Relaxed structures: Fm-3m LiCl(100) on I-42d CuAlS2(101)

7 cells of LiCl(100) on 3 of CuAlS2(101), with [001] along [010]; the film is strained by +3.8% and −1.3% in the plane and −0.5% along its normal. The learned potential PET-MAD placed the film on the substrate, for up to three pairs of terminations. DFT then relaxed up to 6 Å on each side of the interface, with the rest of the substrate held and the rest of the film rigid, and the same atoms of each slab alone.

The interface (24 Al, 56 Cl, 24 Cu, 56 Li and 48 S atoms), relaxed in r2SCAN+rVV10:
208
Lattice="5.2772 0 0 -2.6386 17.5555 0 0 0 51.84" pbc="T T F"
S 3.625 3.98 6.704
S 0.986 9.832 6.704
S -1.652 15.684 6.704
Cu -0.097 2.683 7.313
Cu 2.542 8.535 7.313
Cu -0.097 14.387 7.313
Cu -0.326 5.254 7.942
Cu 2.312 11.106 7.942
Cu -0.326 16.958 7.942
S 1.429 1.525 8.243
S 4.068 7.377 8.243
S 1.43 13.229 8.243
Al 2.724 3.387 8.646
Al 0.085 9.239 8.646
Al 2.724 15.091 8.646
S 1.389 5.112 9.36
S -1.249 10.964 9.36
S 1.389 16.816 9.36
Al -0.009 1.062 9.941
Al 2.629 6.914 9.941
Al -0.009 12.766 9.941
S 3.947 2.801 10.499
S 1.308 8.653 10.499
S -1.331 14.505 10.499
Cu -0.001 4.571 11.103
Cu 2.637 10.423 11.103
Cu -0.001 16.274 11.103
S 1.285 0.474 11.698
S 3.923 6.326 11.698
S 1.285 12.177 11.698
Cu 2.639 2.234 12.287
Cu 0 8.086 12.287
Cu 2.639 13.938 12.287
S 1.319 4.01 12.906
S -1.319 9.862 12.906
S 1.319 15.714 12.906
Al 2.639 5.755 13.464
Al 0 11.607 13.464
Al 2.639 17.459 13.464
S 3.993 1.663 14.053
S 1.354 7.515 14.053
S -1.284 13.367 14.053
Al 0 3.424 14.642
Al 2.639 9.276 14.642
Al 0 15.128 14.642
S 3.958 5.169 15.2
S 1.319 11.02 15.2
S -1.319 16.872 15.2
Cu 2.639 1.093 15.819
Cu 0 6.945 15.819
Cu 2.639 12.797 15.819
S 1.284 2.853 16.408
S 3.923 8.705 16.408
S 1.284 14.557 16.408
Cu 2.639 4.614 16.997
Cu 0 10.466 16.997
Cu 2.639 16.317 16.997
S 3.958 0.538 17.617
S 1.319 6.39 17.617
S -1.319 12.242 17.617
Al 0 2.283 18.174
Al 2.639 8.134 18.174
Al 0 13.986 18.174
S 3.993 4.043 18.763
S 1.354 9.895 18.763
S -1.284 15.747 18.763
Al -0.001 5.814 19.355
Al 2.644 11.658 19.353
Al 0.025 17.487 19.358
S 1.338 1.688 19.913
S 3.947 7.538 19.93
S 1.334 13.41 19.904
Cu 0.001 9.316 20.53
Cu 2.64 15.186 20.537
Cu 2.623 3.48 20.593
S -1.328 11.094 21.089
S 1.336 16.986 21.127
S 1.254 5.253 21.155
Cu 0.094 12.787 21.739
Cu 0.163 1.132 21.828
Cu 2.664 6.974 21.762
S -1.227 14.601 22.247
S 4.054 2.925 22.288
S 1.364 8.783 22.298
Al 2.668 10.568 22.879
Al 0.068 16.339 22.89
Al -0.067 4.8 22.961
Al 2.166 2.476 23.349
S 3.922 6.494 23.627
S 1.383 12.267 23.552
S 1.374 0.461 23.658
Al 2.643 14.061 23.893
Al -0.046 8.302 23.96
S 1.32 4.092 24.552
S -1.265 10.034 24.552
S 1.399 15.754 24.555
Cl 0.971 7.583 25.868
Cl -1.62 13.753 25.941
Li 3.594 6.808 26.38
Li 0.751 14.281 26.484
Li -1.409 11.255 26.723
Li 0.818 4.003 27.091
Cl 3.653 4.434 27.247
Cl 0.94 11.761 27.313
Cl 0.893 1.679 27.412
Li -1.777 16.91 27.528
Li 3.543 1.642 27.581
Cl 3.569 9.005 27.635
Li 1.16 9.42 27.552
Cl 0.809 16.724 27.577
Cl 0.947 4.295 29.799
Li 3.591 4.337 29.795
Li 0.93 11.79 29.814
Li 0.922 1.774 29.942
Cl -1.711 11.761 29.933
Cl -1.759 16.686 29.945
Cl 3.556 1.772 29.965
Cl 0.932 9.18 29.958
Li 3.605 9.205 29.999
Cl 0.911 14.225 29.991
Li 0.896 16.662 29.974
Cl 3.568 6.703 30.076
Li 0.976 6.727 30.161
Li -1.728 14.147 30.153
Cl 0.923 1.705 32.507
Li 3.562 1.705 32.507
Li 0.923 4.213 32.507
Cl 3.562 4.213 32.507
Cl 0.923 6.721 32.507
Li 3.562 6.721 32.507
Li 0.923 9.229 32.507
Cl 3.562 9.229 32.507
Li -1.715 11.737 32.507
Cl 0.923 11.737 32.507
Cl -1.715 14.245 32.507
Li 0.923 14.245 32.507
Li -1.715 16.753 32.507
Cl 0.923 16.753 32.507
Li 0.923 1.705 35.036
Cl 3.562 1.705 35.036
Cl 0.923 4.213 35.036
Li 3.562 4.213 35.036
Li 0.923 6.721 35.036
Cl 3.562 6.721 35.036
Cl 0.923 9.229 35.036
Li 3.562 9.229 35.036
Cl -1.715 11.737 35.036
Li 0.923 11.737 35.036
Li -1.715 14.245 35.036
Cl 0.923 14.245 35.036
Cl -1.715 16.753 35.036
Li 0.923 16.753 35.036
Cl 0.923 1.705 37.564
Li 3.562 1.705 37.564
Li 0.923 4.213 37.564
Cl 3.562 4.213 37.564
Cl 0.923 6.721 37.564
Li 3.562 6.721 37.564
Li 0.923 9.229 37.564
Cl 3.562 9.229 37.564
Li -1.715 11.737 37.564
Cl 0.923 11.737 37.564
Cl -1.715 14.245 37.564
Li 0.923 14.245 37.564
Li -1.715 16.753 37.564
Cl 0.923 16.753 37.564
Li 0.923 1.705 40.092
Cl 3.562 1.705 40.092
Cl 0.923 4.213 40.092
Li 3.562 4.213 40.092
Li 0.923 6.721 40.092
Cl 3.562 6.721 40.092
Cl 0.923 9.229 40.092
Li 3.562 9.229 40.092
Cl -1.715 11.737 40.092
Li 0.923 11.737 40.092
Li -1.715 14.245 40.092
Cl 0.923 14.245 40.092
Cl -1.715 16.753 40.092
Li 0.923 16.753 40.092
Cl 0.922 1.704 42.594
Cl 3.56 4.212 42.594
Cl 0.922 6.72 42.594
Cl 3.56 9.228 42.594
Cl 0.922 11.736 42.594
Cl -1.717 14.244 42.594
Cl 0.922 16.752 42.594
Li 3.577 1.711 42.659
Li 0.939 4.218 42.659
Li 3.577 6.726 42.659
Li 0.939 9.234 42.659
Li -1.7 11.742 42.659
Li 0.939 14.25 42.659
Li -1.7 16.758 42.659
Li 0.928 1.708 45.012
Li 3.566 4.216 45.012
Li 0.928 6.724 45.012
Li 3.566 9.232 45.012
Li 0.928 11.74 45.012
Li -1.711 14.248 45.012
Li 0.928 16.756 45.012
Cl 3.566 1.705 45.187
Cl 0.927 4.213 45.187
Cl 3.566 6.721 45.187
Cl 0.927 9.229 45.187
Cl -1.712 11.736 45.187
Cl 0.927 14.244 45.187
Cl -1.712 16.752 45.187

The strained slab of Fm-3m LiCl(100) alone (56 Cl and 56 Li atoms), relaxed in r2SCAN+rVV10:
112
Lattice="5.2772 0 0 -2.6386 17.5555 0 0 0 32" pbc="T T F"
Cl 0.949 1.711 7.113
Cl 3.587 4.219 7.113
Cl 0.949 6.727 7.113
Cl 3.588 9.235 7.113
Cl 0.949 11.742 7.113
Cl -1.69 14.251 7.113
Cl 0.949 16.758 7.113
Li 3.587 1.713 7.288
Li 0.948 4.221 7.288
Li 3.587 6.729 7.288
Li 0.948 9.236 7.288
Li -1.691 11.744 7.288
Li 0.948 14.252 7.288
Li -1.691 16.76 7.288
Li 0.948 1.712 9.642
Li 3.587 4.22 9.642
Li 0.948 6.728 9.642
Li 3.587 9.236 9.642
Li 0.948 11.744 9.642
Li -1.691 14.252 9.642
Li 0.948 16.76 9.642
Cl 3.587 1.711 9.706
Cl 0.949 4.219 9.706
Cl 3.587 6.727 9.706
Cl 0.949 9.235 9.706
Cl -1.69 11.743 9.706
Cl 0.949 14.251 9.706
Cl -1.69 16.759 9.706
Cl 0.947 1.712 12.207
Li 3.586 1.712 12.207
Li 0.947 4.22 12.207
Cl 3.586 4.22 12.207
Cl 0.947 6.728 12.207
Li 3.586 6.728 12.207
Li 0.947 9.236 12.207
Cl 3.586 9.236 12.207
Li -1.691 11.744 12.207
Cl 0.947 11.744 12.207
Cl -1.691 14.252 12.207
Li 0.947 14.252 12.207
Li -1.691 16.759 12.207
Cl 0.947 16.759 12.207
Li 0.947 1.712 14.735
Cl 3.586 1.712 14.735
Cl 0.947 4.22 14.735
Li 3.586 4.22 14.735
Li 0.947 6.728 14.735
Cl 3.586 6.728 14.735
Cl 0.947 9.236 14.735
Li 3.586 9.236 14.735
Cl -1.691 11.744 14.735
Li 0.947 11.744 14.735
Li -1.691 14.252 14.735
Cl 0.947 14.252 14.735
Cl -1.691 16.759 14.735
Li 0.947 16.759 14.735
Cl 0.947 1.712 17.264
Li 3.586 1.712 17.264
Li 0.947 4.22 17.264
Cl 3.586 4.22 17.264
Cl 0.947 6.728 17.264
Li 3.586 6.728 17.264
Li 0.947 9.236 17.264
Cl 3.586 9.236 17.264
Li -1.691 11.744 17.264
Cl 0.947 11.744 17.264
Cl -1.691 14.252 17.264
Li 0.947 14.252 17.264
Li -1.691 16.759 17.264
Cl 0.947 16.759 17.264
Li 0.947 1.712 19.792
Cl 3.586 1.712 19.792
Cl 0.947 4.22 19.792
Li 3.586 4.22 19.792
Li 0.947 6.728 19.792
Cl 3.586 6.728 19.792
Cl 0.947 9.236 19.792
Li 3.586 9.236 19.792
Cl -1.691 11.744 19.792
Li 0.947 11.744 19.792
Li -1.691 14.252 19.792
Cl 0.947 14.252 19.792
Cl -1.691 16.759 19.792
Li 0.947 16.759 19.792
Cl 0.946 1.711 22.293
Cl 3.585 4.219 22.293
Cl 0.946 6.727 22.293
Cl 3.585 9.235 22.293
Cl 0.946 11.743 22.293
Cl -1.693 14.251 22.293
Cl 0.946 16.758 22.293
Li 3.602 1.717 22.358
Li 0.963 4.225 22.358
Li 3.602 6.733 22.358
Li 0.963 9.241 22.358
Li -1.676 11.749 22.358
Li 0.963 14.257 22.358
Li -1.676 16.765 22.358
Li 0.952 1.715 24.711
Li 3.591 4.223 24.711
Li 0.952 6.731 24.711
Li 3.591 9.239 24.711
Li 0.952 11.747 24.711
Li -1.687 14.255 24.711
Li 0.952 16.763 24.711
Cl 3.59 1.711 24.887
Cl 0.951 4.219 24.887
Cl 3.59 6.727 24.887
Cl 0.951 9.235 24.887
Cl -1.687 11.743 24.887
Cl 0.951 14.251 24.887
Cl -1.687 16.759 24.887

The interface (24 Al, 56 Cl, 24 Cu, 56 Li and 48 S atoms), relaxed in r2SCAN+rVV10:
208
Lattice="5.2772 0 0 -2.6386 17.5555 0 0 0 51.84" pbc="T T F"
S 1.328 1.626 6.784
S 3.966 7.478 6.784
S 1.328 13.33 6.784
S 1.307 5.178 7.716
S -1.332 11.03 7.716
S 1.307 16.882 7.716
Al 2.225 3.203 7.942
Al -0.414 9.055 7.942
Al 2.225 14.907 7.942
Al 0.011 0.973 8.422
Al 2.65 6.825 8.422
Al 0.011 12.676 8.422
S 4.05 2.791 9.126
S 1.412 8.643 9.126
S -1.227 14.494 9.126
Cu 0.157 4.574 9.585
Cu 2.795 10.426 9.585
Cu 0.156 16.278 9.585
S 1.29 0.417 10.239
S 3.929 6.269 10.239
S 1.29 12.121 10.239
Cu 2.597 2.208 10.788
Cu -0.042 8.059 10.788
Cu 2.597 13.911 10.788
S 1.332 4.004 11.465
S -1.307 9.855 11.465
S 1.332 15.707 11.465
Al 2.639 5.755 12.013
Al 0 11.607 12.013
Al 2.639 17.459 12.013
S 3.993 1.663 12.602
S 1.354 7.515 12.602
S -1.284 13.367 12.602
Al 0 3.424 13.191
Al 2.639 9.276 13.191
Al 0 15.128 13.191
S 3.958 5.169 13.748
S 1.319 11.02 13.748
S -1.319 16.872 13.748
Cu 2.639 1.093 14.368
Cu 0 6.945 14.368
Cu 2.639 12.797 14.368
S 1.284 2.853 14.957
S 3.923 8.705 14.957
S 1.284 14.557 14.957
Cu 2.639 4.614 15.546
Cu 0 10.466 15.546
Cu 2.639 16.317 15.546
S 3.958 0.538 16.165
S 1.319 6.39 16.165
S -1.319 12.242 16.165
Al 0 2.283 16.723
Al 2.639 8.134 16.723
Al 0 13.986 16.723
S 3.993 4.043 17.312
S 1.354 9.895 17.312
S -1.284 15.747 17.312
Al 0 5.803 17.901
Al 2.639 11.655 17.901
Al 0 17.507 17.901
S 1.319 1.696 18.459
S 3.958 7.548 18.459
S 1.319 13.4 18.459
Cu 2.639 3.472 19.078
Cu 0 9.324 19.078
Cu 2.639 15.176 19.078
S 1.302 5.24 19.65
S -1.345 11.091 19.667
S 1.292 16.934 19.668
Cu 0.008 1.134 20.271
Cu 2.63 7.004 20.259
Cu -0.003 12.856 20.272
S 3.976 2.928 20.842
S 1.323 8.784 20.879
S -1.321 14.637 20.88
Al 0.034 4.635 21.42
Al 2.651 10.516 21.436
Al 0.012 16.365 21.447
S 1.417 0.61 21.998
S 4.052 6.443 21.962
S 1.393 12.308 22.006
Al 2.757 2.338 22.663
Al 0.064 8.17 22.678
Al 2.694 14.075 22.682
S 1.409 4.131 23.139
S -1.212 10.018 23.169
S 1.366 15.85 23.201
Cu 5.013 0.34 23.393
Cu 2.379 6.188 23.371
Cu -0.266 12.147 23.455
Cu 2.587 8.796 24.113
S 3.766 1.758 24.515
Cu 0.076 14.672 24.498
Cu 0.015 3.292 24.615
S 1.003 7.465 24.56
S -1.68 13.421 24.579
Cl 0.565 4.196 26.822
Cl 0.709 14.419 27.01
Li -2.004 14.313 27.143
Cl 3.309 6.83 27.242
Li 0.627 6.961 27.169
Cl -1.989 16.911 27.189
Li 3.334 4.293 27.38
Cl 0.628 9.429 27.39
Cl 3.278 11.796 27.439
Li 0.665 16.976 27.388
Li 0.663 1.777 27.47
Li 3.315 9.361 27.52
Li 0.683 11.861 27.476
Cl 3.213 1.853 27.615
Cl 0.647 6.793 29.773
Li 3.285 6.846 29.772
Li 0.645 9.346 29.844
Cl -1.987 14.394 29.793
Li -1.989 16.858 29.759
Li 3.276 1.831 29.947
Cl 0.615 1.863 29.909
Cl 3.272 4.381 29.857
Cl 3.279 9.324 29.921
Cl 0.644 11.918 29.895
Li 3.288 11.887 29.857
Li 0.649 14.386 29.887
Cl 0.644 16.83 29.857
Li 0.632 4.351 29.954
Li 0.64 1.835 32.392
Cl 3.279 1.835 32.392
Cl 0.64 4.343 32.392
Li 3.279 4.343 32.392
Li 0.64 6.851 32.392
Cl 3.279 6.851 32.392
Cl 0.64 9.359 32.392
Li 3.279 9.359 32.392
Li 0.64 11.867 32.392
Cl 3.279 11.867 32.392
Li -1.998 14.375 32.392
Cl 0.64 14.375 32.392
Cl -1.998 16.883 32.392
Li 0.64 16.883 32.392
Cl 0.64 1.835 34.921
Li 3.279 1.835 34.921
Li 0.64 4.343 34.921
Cl 3.279 4.343 34.921
Cl 0.64 6.851 34.921
Li 3.279 6.851 34.921
Li 0.64 9.359 34.921
Cl 3.279 9.359 34.921
Cl 0.64 11.867 34.921
Li 3.279 11.867 34.921
Cl -1.998 14.375 34.921
Li 0.64 14.375 34.921
Li -1.998 16.883 34.921
Cl 0.64 16.883 34.921
Li 0.64 1.835 37.449
Cl 3.279 1.835 37.449
Cl 0.64 4.343 37.449
Li 3.279 4.343 37.449
Li 0.64 6.851 37.449
Cl 3.279 6.851 37.449
Cl 0.64 9.359 37.449
Li 3.279 9.359 37.449
Li 0.64 11.867 37.449
Cl 3.279 11.867 37.449
Li -1.998 14.375 37.449
Cl 0.64 14.375 37.449
Cl -1.998 16.883 37.449
Li 0.64 16.883 37.449
Cl 0.64 1.835 39.978
Li 3.279 1.835 39.978
Li 0.64 4.343 39.978
Cl 3.279 4.343 39.978
Cl 0.64 6.851 39.978
Li 3.279 6.851 39.978
Li 0.64 9.359 39.978
Cl 3.279 9.359 39.978
Cl 0.64 11.867 39.978
Li 3.279 11.867 39.978
Cl -1.998 14.375 39.978
Li 0.64 14.375 39.978
Li -1.998 16.883 39.978
Cl 0.64 16.883 39.978
Li 0.656 1.841 42.544
Cl 3.277 1.834 42.479
Cl 0.639 4.342 42.479
Li 3.294 4.349 42.544
Li 0.656 6.857 42.544
Cl 3.277 6.85 42.479
Cl 0.639 9.358 42.479
Li 3.294 9.364 42.544
Li 0.656 11.872 42.544
Cl 3.277 11.866 42.479
Li -1.983 14.38 42.544
Cl 0.639 14.374 42.479
Cl -2 16.882 42.479
Li 0.656 16.888 42.544
Li 3.283 1.839 44.897
Li 0.645 4.346 44.897
Li 3.283 6.855 44.897
Li 0.645 9.362 44.897
Li 3.283 11.87 44.897
Li 0.645 14.378 44.897
Li -1.994 16.886 44.897
Cl 0.644 1.835 45.072
Cl 3.283 4.343 45.072
Cl 0.644 6.851 45.072
Cl 3.283 9.359 45.072
Cl 0.644 11.867 45.072
Cl -1.995 14.375 45.072
Cl 0.644 16.883 45.072
